Relaxed structures: P4/ncc Sr3SiO5(101) on P63mc CdS(10-10)

1 cell of Sr3SiO5(101) on 3 of CdS(10-10), with [010] along [0001]; the film is strained by −2.1% and −2.8% in the plane and +1.3% along its normal. The learned potential PET-MAD placed the film on the substrate, for up to three pairs of terminations. DFT then relaxed up to 6 Å on each side of the interface, with the rest of the substrate held and the rest of the film rigid, and the same atoms of each slab alone.

The interface (36 Cd, 70 O, 36 S, 14 Si and 42 Sr atoms), relaxed in r2SCAN+rVV10:
198
Lattice="0 6.7608 0 -12.4477 0 0 0 0 56" pbc="T T F"
S -10.373 4.019 7.533
S -6.224 4.019 7.533
S -2.075 4.019 7.533
Cd -10.37 6.305 8.285
Cd -6.221 6.305 8.285
Cd -2.071 6.305 8.285
Cd -8.298 3.365 8.774
Cd -4.149 3.365 8.774
Cd 0 3.365 8.774
S -12.446 0.775 8.922
S -8.297 0.775 8.922
S -4.147 0.775 8.922
S -8.298 4.176 11.239
S -4.149 4.176 11.239
S 0 4.176 11.239
Cd -8.298 6.713 11.342
Cd -4.149 6.713 11.342
Cd 0 6.713 11.342
S -10.373 0.842 12.466
S -6.224 0.842 12.466
S -2.075 0.842 12.466
Cd -10.373 3.383 12.466
Cd -6.224 3.383 12.466
Cd -2.075 3.383 12.466
Cd -10.373 0.003 14.861
Cd -6.224 0.003 14.861
Cd -2.075 0.003 14.861
S -10.373 4.223 14.861
S -6.224 4.223 14.861
S -2.075 4.223 14.861
S -8.299 0.842 16.059
S -4.149 0.842 16.059
S 0 0.842 16.059
Cd -8.299 3.383 16.059
Cd -4.149 3.383 16.059
Cd 0 3.383 16.059
Cd -8.299 0.003 18.454
Cd -4.149 0.003 18.454
Cd 0 0.003 18.454
S -8.299 4.223 18.454
S -4.149 4.223 18.454
S 0 4.223 18.454
S -10.373 0.842 19.652
S -6.224 0.842 19.652
S -2.075 0.842 19.652
Cd -10.373 3.383 19.652
Cd -6.224 3.383 19.652
Cd -2.075 3.383 19.652
Cd -10.373 0.003 22.048
Cd -6.224 0.003 22.048
Cd -2.075 0.003 22.048
S -10.373 4.223 22.048
S -6.224 4.223 22.048
S -2.075 4.223 22.048
S -4.159 0.856 23.109
Cd -0.032 3.244 23.121
Cd -8.28 3.354 23.181
Cd -4.143 3.37 23.2
S -8.285 0.8 23.29
S -12.395 0.755 23.407
Cd -4.136 6.629 25.388
S -4.355 4.119 25.575
S -0.064 4.203 25.591
Cd -8.124 6.585 25.625
S -8.426 4.05 25.667
Cd -10.591 2.739 25.838
Cd -12.38 6.589 26.501
S -2.195 0.835 26.585
Cd -6.336 2.992 26.635
Cd -2.201 3.319 26.694
S -6.053 0.516 26.892
S -10.005 0.71 27.093
O -2.484 4.182 28.592
O -6.891 2.959 28.83
O -0.13 6.34 28.808
Sr -3.319 6.325 29.064
Sr -9.507 3.037 29.303
O -11.705 2.006 29.616
O -5.399 5.11 29.636
Sr -6.708 0.621 29.829
Si -0.382 0.835 29.821
Si -6.738 4.229 29.844
O -8.084 5.152 29.76
Sr -0.562 4.147 29.921
O -1.865 1.456 29.982
Sr -3.881 2.964 30.024
Sr -10.191 6.354 30.052
O -4.662 0.896 30.984
O -8.851 1.51 31.11
O -10.585 4.285 31.148
O -12.428 0.159 31.27
O -6.57 3.592 31.34
O -2.556 5.291 31.442
Sr -11.315 2.114 32.3
Sr -5.056 5.487 32.266
O -0.906 3.405 32.382
Sr -2.236 0.897 32.522
O -7.202 6.647 32.462
Si -8.5 0.853 32.581
O -3.538 3.236 32.673
Si -2.271 4.245 32.658
Sr -8.481 4.343 32.732
O -9.817 0.004 32.987
Sr -5.638 2.128 33.038
Sr -11.885 5.511 33.103
O -8.151 1.936 33.749
O -0.201 0.897 34.098
O -2.03 5.004 34.085
O -4.34 0.181 34.169
O -6.083 4.279 34.26
O -10.712 3.261 34.406
Sr -0.721 3.047 35.221
O -8.925 5.052 35.233
Sr -6.943 6.423 35.208
Sr -10.341 0.903 35.533
O -2.852 1.96 35.52
Si -4.087 0.916 35.6
Si -10.313 4.302 35.599
Sr -4.06 4.256 35.67
O -11.545 5.352 35.682
O -5.471 1.686 35.958
Sr -7.463 3.046 35.987
Sr -1.236 6.428 35.97
O -3.684 6.635 36.792
O -8.313 0.889 36.939
O -10.049 3.554 37.024
O -12.378 1.626 37.117
O -1.667 4.292 37.204
O -6.297 5.305 37.352
Sr -2.517 2.136 38.154
O -4.507 3.5 38.189
Sr -8.744 5.514 38.172
Si -12.114 0.881 38.544
Sr -5.922 0.922 38.475
Si -5.894 4.265 38.544
O -10.881 6.593 38.464
O -7.126 3.218 38.621
Sr -12.086 4.28 38.609
O -1.054 0.131 38.91
Sr -9.259 2.136 38.92
Sr -3.036 5.519 38.934
O -11.716 1.924 39.736
O -3.896 0.902 39.883
O -5.647 5.004 39.975
O -7.956 0.181 40.058
O -9.699 4.279 40.149
O -1.881 3.261 40.295
Sr -4.337 3.047 41.111
O -0.093 5.052 41.122
Sr -10.559 6.423 41.098
Sr -1.51 0.903 41.423
O -6.468 1.96 41.41
Si -7.703 0.916 41.49
Si -1.482 4.302 41.488
Sr -7.676 4.256 41.559
O -2.713 5.352 41.571
O -9.087 1.686 41.848
Sr -11.079 3.046 41.877
Sr -4.852 6.428 41.859
O -7.301 6.635 42.681
O -11.929 0.889 42.828
O -1.217 3.554 42.914
O -3.546 1.626 43.007
O -5.284 4.292 43.094
O -9.913 5.305 43.241
Sr -6.093 2.157 44.02
O -8.185 3.424 44.042
Sr -12.409 5.545 44.066
Sr -9.553 0.952 44.3
Si -9.514 4.258 44.432
Si -3.298 0.93 44.475
O -2.037 6.665 44.485
O -10.801 3.282 44.609
Sr -3.34 4.348 44.649
O -4.654 0.105 44.832
Sr -0.511 2.115 44.825
Sr -6.668 5.536 44.798
O -2.97 2.042 45.614
O -11.446 0.309 45.774
O -7.523 0.905 45.847
O -5.612 3.623 45.849
O -9.178 4.93 45.895
O -0.904 4.282 46.12
Sr -7.83 2.95 46.92
Sr -11.29 4.027 47.143
Sr -1.652 6.354 47.178
Si -11.256 0.844 47.323
O -3.792 4.8 47.341
Sr -4.974 0.66 47.432
Si -5.284 4.16 47.38
O -9.915 1.801 47.451
O -0.111 1.779 47.581
O -6.444 5.321 47.609
Sr -8.536 6.461 47.653
Sr -2.291 2.889 47.98
O -11.058 6.251 48.207
O -5.626 2.873 48.293
O -3.001 0.841 48.474

The strained slab of P4/ncc Sr3SiO5(101) alone (70 O, 14 Si and 42 Sr atoms), relaxed in r2SCAN+rVV10:
126
Lattice="0 6.7608 0 -12.4477 0 0 0 0 33.6" pbc="T T F"
O -2.567 4.204 6.864
O -6.955 2.848 7.129
O -12.432 6.229 7.092
Sr -3.254 6.257 7.375
Sr -9.481 3.051 7.664
O -11.577 1.906 7.755
O -5.452 5.134 7.76
Sr -0.609 4.003 7.936
O -8.1 5.161 7.881
Si -0.3 0.763 8
O -1.783 1.424 8.038
Si -6.759 4.199 8.015
Sr -6.713 0.617 8.177
Sr -3.923 2.963 8.151
Sr -10.201 6.302 8.42
O -4.65 0.884 9.23
O -8.845 1.5 9.395
O -12.429 0.239 9.538
O -10.51 4.255 9.48
O -6.575 3.671 9.566
O -2.573 5.387 9.726
Sr -5.049 5.481 10.517
Sr -11.33 2.138 10.561
O -0.917 3.438 10.555
Sr -2.223 0.947 10.723
O -7.204 6.643 10.707
Si -8.503 0.843 10.863
O -3.539 3.268 10.872
Si -2.271 4.282 10.879
Sr -8.459 4.327 11.04
Sr -5.616 2.148 11.273
Sr -11.921 5.52 11.345
O -9.822 6.757 11.256
O -8.134 1.916 12.028
O -2.03 5 12.339
O -4.339 0.177 12.423
O -0.21 0.908 12.351
O -6.082 4.275 12.514
O -10.712 3.257 12.66
Sr -0.721 3.043 13.475
O -8.924 5.048 13.487
Sr -6.942 6.419 13.462
Sr -10.341 0.899 13.787
O -2.851 1.955 13.774
Si -4.086 0.912 13.854
Si -10.313 4.298 13.853
Sr -4.06 4.252 13.924
O -11.544 5.348 13.936
O -5.47 1.682 14.212
Sr -7.463 3.042 14.242
Sr -1.236 6.424 14.224
O -3.684 6.631 15.046
O -8.313 0.885 15.193
O -10.048 3.55 15.278
O -12.378 1.622 15.371
O -1.667 4.288 15.458
O -6.296 5.301 15.606
Sr -2.517 2.132 16.409
O -4.506 3.496 16.443
Sr -8.744 5.51 16.426
Sr -5.922 0.918 16.729
O -10.881 6.589 16.718
Si -12.113 0.877 16.798
Si -5.893 4.261 16.798
O -7.126 3.213 16.875
Sr -12.085 4.276 16.863
O -1.054 0.127 17.165
Sr -9.259 2.132 17.174
Sr -3.035 5.515 17.188
O -11.716 1.92 17.99
O -3.895 0.898 18.137
O -5.646 5 18.229
O -7.955 0.177 18.312
O -9.698 4.275 18.404
O -1.88 3.257 18.549
Sr -4.337 3.043 19.365
O -0.092 5.048 19.376
Sr -10.558 6.419 19.352
Si -7.702 0.912 19.744
Sr -1.509 0.899 19.677
O -6.467 1.955 19.664
Si -1.481 4.298 19.742
Sr -7.676 4.252 19.814
O -2.713 5.348 19.825
O -9.086 1.682 20.102
Sr -11.079 3.042 20.131
Sr -4.852 6.424 20.113
O -7.3 6.631 20.935
O -11.929 0.885 21.083
O -1.217 3.55 21.168
O -3.546 1.622 21.261
O -5.283 4.288 21.348
O -9.912 5.301 21.495
Sr -6.093 2.153 22.274
O -8.185 3.42 22.296
Sr -12.409 5.541 22.32
Sr -9.552 0.948 22.555
Si -3.297 0.926 22.729
Si -9.514 4.254 22.686
O -2.037 6.661 22.739
O -10.8 3.278 22.863
Sr -3.34 4.344 22.903
O -4.654 0.101 23.086
Sr -0.511 2.111 23.079
Sr -6.667 5.532 23.052
O -2.97 2.038 23.868
O -11.446 0.305 24.028
O -7.523 0.901 24.101
O -5.611 3.619 24.103
O -9.177 4.926 24.149
O -0.903 4.278 24.374
Sr -7.83 2.945 25.174
Sr -11.289 4.023 25.397
Sr -1.652 6.35 25.432
Si -11.256 0.84 25.577
Si -5.283 4.156 25.634
O -3.791 4.796 25.595
Sr -4.973 0.656 25.686
O -9.915 1.797 25.706
O -0.111 1.775 25.835
O -6.444 5.317 25.863
Sr -8.536 6.457 25.907
Sr -2.29 2.885 26.234
O -5.626 2.869 26.547
O -11.058 6.247 26.461
O -3 0.837 26.729

The interface (36 Cd, 70 O, 36 S, 14 Si and 42 Sr atoms), relaxed in r2SCAN+rVV10:
198
Lattice="0 6.7608 0 -12.4477 0 0 0 0 56" pbc="T T F"
S -10.373 4.019 7.473
S -6.224 4.019 7.473
S -2.075 4.019 7.473
Cd -10.37 6.305 8.225
Cd -6.221 6.305 8.225
Cd -2.071 6.305 8.225
Cd -8.298 3.365 8.713
Cd -4.149 3.365 8.713
Cd 0 3.365 8.713
S -12.446 0.775 8.862
S -8.297 0.775 8.862
S -4.147 0.775 8.862
S -8.298 4.176 11.179
S -4.149 4.176 11.179
S 0 4.176 11.179
Cd -8.298 6.713 11.281
Cd -4.149 6.713 11.281
Cd 0 6.713 11.281
S -10.373 0.842 12.405
S -6.224 0.842 12.405
S -2.075 0.842 12.405
Cd -10.373 3.383 12.405
Cd -6.224 3.383 12.405
Cd -2.075 3.383 12.405
Cd -10.373 0.003 14.801
Cd -6.224 0.003 14.801
Cd -2.075 0.003 14.801
S -10.373 4.223 14.801
S -6.224 4.223 14.801
S -2.075 4.223 14.801
S -8.299 0.842 15.998
S -4.149 0.842 15.998
S 0 0.842 15.998
Cd -8.299 3.383 15.998
Cd -4.149 3.383 15.998
Cd 0 3.383 15.998
Cd -8.299 0.003 18.394
Cd -4.149 0.003 18.394
Cd 0 0.003 18.394
S -8.299 4.223 18.394
S -4.149 4.223 18.394
S 0 4.223 18.394
S -10.373 0.842 19.592
S -6.224 0.842 19.592
S -2.075 0.842 19.592
Cd -10.373 3.383 19.592
Cd -6.224 3.383 19.592
Cd -2.075 3.383 19.592
Cd -10.373 0.003 21.987
Cd -6.224 0.003 21.987
Cd -2.075 0.003 21.987
S -10.373 4.223 21.987
S -6.224 4.223 21.987
S -2.075 4.223 21.987
S -4.161 0.84 23.063
Cd -0.029 3.239 23.055
Cd -8.282 3.35 23.123
Cd -4.142 3.353 23.123
S -8.284 0.793 23.233
S -12.396 0.754 23.328
Cd -4.146 6.615 25.355
S -4.349 4.104 25.491
S -0.044 4.187 25.527
S -8.431 4.031 25.609
Cd -8.117 6.567 25.569
Cd -10.593 2.7 25.792
S -2.162 0.805 26.502
Cd -6.322 2.972 26.541
Cd -12.358 6.536 26.526
Cd -2.197 3.286 26.592
S -6.062 0.502 26.859
S -9.989 0.681 27.055
O -2.445 4.154 28.483
O -6.851 3.007 28.729
O -0.127 6.294 28.823
Sr -3.197 6.311 29.011
Sr -9.44 3.043 29.251
O -5.335 5.183 29.546
O -11.583 1.908 29.604
Si -0.323 0.804 29.824
Sr -0.501 4.047 29.832
Si -6.632 4.247 29.769
O -8 5.144 29.842
Sr -6.571 0.697 29.868
O -1.778 1.493 29.93
Sr -3.782 3 30.012
Sr -10.108 6.371 30.072
O -4.47 0.895 31.032
O -10.633 4.284 30.954
O -6.338 3.52 31.205
O -12.431 0.174 31.304
O -8.727 1.74 31.274
O -2.498 5.137 31.272
Sr -4.985 5.457 32.212
Sr -11.192 2.112 32.255
O -7.033 6.741 32.34
O -0.875 3.279 32.363
Sr -2.16 0.863 32.518
Si -8.394 0.817 32.604
Si -2.171 4.237 32.589
Sr -8.364 4.31 32.576
O -9.661 6.586 32.709
O -3.497 3.334 32.835
Sr -5.559 2.109 33.026
Sr -11.763 5.49 33.056
O -1.805 5.174 33.869
O -8.136 1.61 34.02
O -6.317 4.262 34.031
O -10.444 3.547 34.103
O -12.188 0.885 34.195
O -4.37 6.628 34.34
Sr -0.6 3.029 35.143
O -2.582 1.658 35.167
Sr -6.826 6.414 35.156
Si -3.97 0.908 35.534
Si -10.192 4.283 35.535
Sr -3.998 4.27 35.468
O -8.957 5.326 35.455
Sr -10.165 0.862 35.605
O -5.202 1.958 35.616
Sr -7.341 3.034 35.905
O -11.576 5.052 35.893
Sr -1.12 6.413 35.922
O -9.789 3.241 36.726
O -1.971 4.256 36.874
O -3.706 0.16 36.959
O -7.772 0.898 37.139
O -6.035 4.993 37.052
O -12.402 1.911 37.286
O -10.612 0.106 38.124
Sr -2.402 2.12 38.106
Sr -8.622 5.503 38.089
O -4.539 3.199 38.398
Sr -12.027 4.289 38.41
Si -11.999 0.871 38.479
Sr -5.743 0.886 38.544
Si -5.771 4.248 38.479
O -0.784 6.584 38.555
O -7.16 3.498 38.845
Sr -9.141 2.125 38.868
Sr -2.917 5.503 38.855
O -5.374 5.291 39.671
O -10.001 4.269 39.817
O -11.752 1.61 39.909
O -1.613 3.547 39.993
O -3.356 0.885 40.084
O -7.986 6.628 40.23
Sr -4.216 3.029 41.032
Sr -10.442 6.414 41.045
O -6.198 1.658 41.057
O -0.125 5.326 41.344
Si -7.587 0.908 41.423
Sr -7.614 4.27 41.357
Si -1.36 4.283 41.425
Sr -1.334 0.862 41.494
O -8.818 1.958 41.506
Sr -10.957 3.034 41.794
O -2.744 5.052 41.782
Sr -4.736 6.413 41.812
O -0.958 3.241 42.616
O -7.322 0.16 42.848
O -5.587 4.256 42.763
O -9.651 4.993 42.941
O -11.389 0.898 43.028
O -3.57 1.911 43.176
Sr -6.004 2.118 43.932
O -1.829 0.035 44.023
Sr -12.24 5.534 43.975
O -8.129 3.208 44.262
Sr -9.417 0.927 44.408
Si -3.154 0.902 44.394
Si -9.388 4.21 44.352
Sr -3.18 4.267 44.491
O -10.755 3.399 44.646
O -4.422 6.663 44.608
Sr -6.56 5.518 44.711
Sr -0.35 2.092 44.779
O -2.786 1.741 45.739
O -5.355 3.631 45.664
O -9.059 5.151 45.666
O -11.51 0.219 45.844
O -0.88 4.292 45.93
O -7.141 0.879 45.967
Sr -7.639 2.95 46.825
Sr -11.221 4.125 47.024
Sr -1.555 6.385 47.081
O -9.744 1.771 47.205
Si -5.059 4.132 47.215
O -3.602 4.836 47.195
Sr -4.776 0.58 47.333
Si -11.126 0.863 47.317
O -6.292 5.206 47.485
O -12.356 1.884 47.633
Sr -8.341 6.45 47.618
Sr -2.199 2.838 48.037
O -5.287 2.827 48.125
O -10.835 6.304 48.233
O -2.83 0.772 48.537

The strained slab of P4/ncc Sr3SiO5(101) alone (70 O, 14 Si and 42 Sr atoms), relaxed in r2SCAN+rVV10:
126
Lattice="0 6.7608 0 -12.4477 0 0 0 0 33.6" pbc="T T F"
O -2.493 4.147 6.767
O -6.925 2.889 7.066
O -12.442 6.187 7.135
Sr -3.122 6.215 7.274
Sr -9.419 3.047 7.639
O -5.397 5.207 7.674
O -11.472 1.811 7.782
Sr -0.532 3.939 7.92
Si -0.252 0.728 8.041
O -1.714 1.428 8.048
Si -6.651 4.213 7.975
O -8.019 5.147 8.03
Sr -6.562 0.699 8.24
Sr -3.785 2.995 8.19
Sr -10.124 6.315 8.444
O -4.461 0.884 9.32
O -10.6 4.245 9.307
O -6.319 3.602 9.472
O -12.417 0.234 9.596
O -8.715 1.73 9.59
O -2.519 5.181 9.574
Sr -11.207 2.121 10.549
Sr -4.972 5.45 10.496
O -0.899 3.26 10.579
O -7.031 6.734 10.639
Sr -2.156 0.869 10.747
Si -8.395 0.804 10.915
Si -2.17 4.237 10.852
Sr -8.35 4.295 10.9
O -9.655 6.566 11.018
O -3.5 3.346 11.126
Sr -5.543 2.128 11.305
Sr -11.786 5.485 11.331
O -1.775 5.141 12.154
O -8.134 1.607 12.316
O -6.314 4.256 12.331
O -10.443 3.545 12.399
O -12.186 0.882 12.49
O -4.368 6.625 12.636
Sr -0.599 3.027 13.439
O -2.58 1.655 13.463
Sr -6.825 6.411 13.452
Si -3.969 0.905 13.829
Si -10.191 4.28 13.831
Sr -3.997 4.267 13.764
O -8.955 5.324 13.751
Sr -10.164 0.86 13.9
O -5.201 1.955 13.912
Sr -7.34 3.031 14.2
O -11.574 5.05 14.189
Sr -1.119 6.41 14.218
O -9.788 3.239 15.022
O -1.969 4.254 15.169
O -3.705 0.158 15.255
O -6.034 4.99 15.348
O -7.771 0.895 15.435
O -12.4 1.908 15.582
O -10.61 0.104 16.419
Sr -2.4 2.117 16.402
Sr -8.621 5.5 16.385
O -4.537 3.196 16.694
Sr -12.026 4.286 16.706
Si -11.997 0.868 16.775
Sr -5.742 0.884 16.84
Si -5.77 4.245 16.774
O -0.782 6.582 16.851
O -7.158 3.495 17.141
Sr -9.139 2.123 17.164
Sr -2.916 5.5 17.15
O -5.372 5.288 17.966
O -9.999 4.267 18.113
O -11.75 1.607 18.205
O -1.611 3.545 18.288
O -3.355 0.882 18.38
O -7.984 6.625 18.526
Sr -4.215 3.027 19.328
Sr -10.441 6.411 19.341
O -6.197 1.655 19.352
O -0.123 5.324 19.64
Si -7.585 0.905 19.719
Sr -7.613 4.267 19.653
Si -1.359 4.28 19.72
Sr -1.332 0.86 19.79
O -8.817 1.955 19.801
Sr -10.956 3.031 20.09
O -2.743 5.05 20.078
Sr -4.735 6.41 20.107
O -0.957 3.239 20.912
O -7.321 0.158 21.144
O -5.585 4.254 21.059
O -9.65 4.99 21.237
O -11.387 0.895 21.324
O -3.569 1.908 21.472
Sr -6.003 2.115 22.228
O -1.828 0.032 22.319
Sr -12.239 5.531 22.27
O -8.128 3.205 22.558
Si -9.386 4.208 22.648
Sr -9.415 0.924 22.704
Si -3.153 0.899 22.69
Sr -3.178 4.264 22.787
O -10.754 3.396 22.942
O -4.421 6.66 22.904
Sr -6.559 5.515 23.007
Sr -0.348 2.09 23.075
O -2.784 1.738 24.035
O -5.354 3.629 23.959
O -9.058 5.148 23.962
O -11.509 0.217 24.139
O -0.879 4.289 24.226
O -7.139 0.877 24.262
Sr -7.638 2.947 25.12
Sr -11.22 4.123 25.32
Sr -1.554 6.382 25.376
O -9.743 1.769 25.5
Si -5.058 4.129 25.51
O -3.6 4.834 25.491
Sr -4.775 0.577 25.629
Si -11.125 0.86 25.613
O -6.29 5.204 25.78
O -12.355 1.881 25.929
Sr -8.34 6.448 25.914
Sr -2.198 2.836 26.333
O -5.286 2.824 26.42
O -10.834 6.302 26.529
O -2.829 0.769 26.832
